Relaxed structures: Zn0.75Cd0.25S0.8125Te0.1875/Zn0.125Cd0.375Mg0.5S0.4375Se0.5625 on GaAs(001)

Each layer is strained to the substrate's lattice, and an alloy is one quasirandom cell.

Bulk Zn0.125Cd0.375Mg0.5S0.4375Se0.5625, strained in its (001) plane (6 Cd, 8 Mg, 7 S, 9 Se and 2 Zn atoms), relaxed in r2SCAN+rVV10:
32
Lattice="7.9917 0 0 0 7.9917 0 0 0 12.2003" pbc="T T T"
Cd 4.072 4.059 0.752
Mg 4.072 7.93 0.777
Cd 7.913 3.984 0.86
Cd 7.921 7.989 0.881
Se 2.077 7.89 2.345
S 5.91 0.1 2.412
Se 2.027 4.068 2.387
S 5.957 3.9 2.452
Zn 5.931 1.996 3.818
Cd 2.05 1.969 3.928
Cd 6.006 6.002 3.87
Mg 1.995 5.994 4.007
S 4.146 1.972 5.343
Se 7.856 2.037 5.378
S 0.026 5.96 5.428
S 3.972 6.023 5.384
Mg 3.996 3.995 6.698
Mg 4.059 0.003 6.802
Zn 7.979 4.057 6.793
Mg 7.932 7.933 6.863
Se 6.011 4.091 8.236
Se 1.968 4.014 8.26
S 5.975 7.903 8.286
Se 2.02 7.979 8.32
Cd 5.994 1.965 9.749
Mg 2.003 2.008 9.828
Mg 2.058 5.992 9.914
Mg 5.936 6.053 9.858
Se 3.971 1.944 11.421
Se 0.029 1.986 11.393
Se 7.96 5.993 11.375
S 4.03 6.062 11.387

A superlattice of the two layers (17 Cd, 10 Mg, 32 S, 12 Se, 4 Te and 21 Zn atoms), relaxed in r2SCAN:
96
Lattice="7.9917 0 0 0 7.9917 0 0 0 35.0252" pbc="T T T"
Cd 4.166 3.985 0.584
Zn 7.836 4.081 0.663
Zn 4.023 7.97 0.721
Zn 7.959 7.949 0.77
S 2.006 0.008 2.027
S 5.979 7.885 2.041
Te 1.934 3.975 2.167
S 6.091 4.134 2.198
Zn 1.982 1.785 3.549
Cd 6.001 1.96 3.51
Zn 6.01 6.073 3.518
Zn 2.011 6.19 3.517
S 0.031 6.097 4.814
S 3.985 6.087 4.812
S 0.118 1.904 4.921
S 3.87 1.909 4.904
Zn 0.097 4.025 5.965
Zn 3.895 4.021 5.97
Zn 0.036 7.967 6.276
Zn 3.948 7.971 6.283
S 5.997 7.986 7.426
Te 5.995 3.986 7.463
Te 1.994 4.004 7.732
S 1.973 7.983 7.668
Zn 1.972 1.808 9.174
Cd 6.035 1.821 9.162
Zn 1.974 6.182 9.165
Cd 6.036 6.153 9.152
S 3.897 1.786 10.524
S 3.891 6.198 10.49
S 0.107 1.923 10.642
S 0.121 6.071 10.606
Cd 4.062 4.007 11.721
Zn 7.971 4.021 11.801
Zn 0.073 7.97 12.009
Zn 3.936 7.964 12.006
S 6.107 4.124 13.207
S 5.999 7.886 13.171
S 2.012 7.971 13.392
Te 1.955 3.977 13.461
Cd 6.016 1.999 14.587
Zn 6.026 6.025 14.604
Zn 2.024 1.801 14.855
Zn 2.02 6.145 14.863
S 7.931 6.046 16.012
S 4.105 6.085 16.023
S 0.062 1.933 16.1
S 3.98 1.896 16.124
Cd 4.051 4.017 17.51
Cd 7.944 4.005 17.534
Mg 4.116 7.968 17.6
Cd 7.895 7.968 17.67
Se 2.009 4.074 19.14
Se 2.077 7.88 19.105
S 5.924 0.098 19.232
S 5.989 3.888 19.171
Zn 5.953 2.023 20.59
Cd 5.994 5.96 20.634
Cd 2.035 1.968 20.68
Mg 1.982 5.993 20.77
S 4.141 1.982 22.093
S 3.959 6.009 22.148
Se 7.861 2.041 22.165
S 0.019 5.965 22.195
Mg 4.068 0.007 23.541
Mg 3.992 3.984 23.469
Zn 7.971 4.071 23.569
Mg 7.929 7.929 23.642
Se 1.968 4.022 25.023
Se 5.998 4.099 25.005
S 5.964 7.906 25.054
Se 2.032 7.978 25.083
Cd 5.978 1.971 26.519
Mg 2.001 2.02 26.577
Mg 5.91 6.058 26.628
Mg 2.064 5.987 26.68
Se 0.03 2.021 28.142
Se 7.953 5.967 28.12
Se 3.951 1.959 28.19
S 4.016 6.048 28.166
Mg 4.046 7.933 29.726
Cd 7.947 -0.001 29.782
Cd 4.049 4.053 29.761
Cd 7.895 3.989 29.858
S 5.919 0.099 31.288
Se 2.061 7.906 31.303
Se 2.003 4.079 31.409
S 5.941 3.892 31.465
Zn 5.923 1.92 32.762
Cd 5.995 6.063 32.806
Cd 2.023 1.961 32.934
Mg 1.955 6.037 32.995
S 4.151 1.832 34.292
S 3.968 6.137 34.315
Se 7.811 1.984 34.366
S 7.971 6.042 34.41
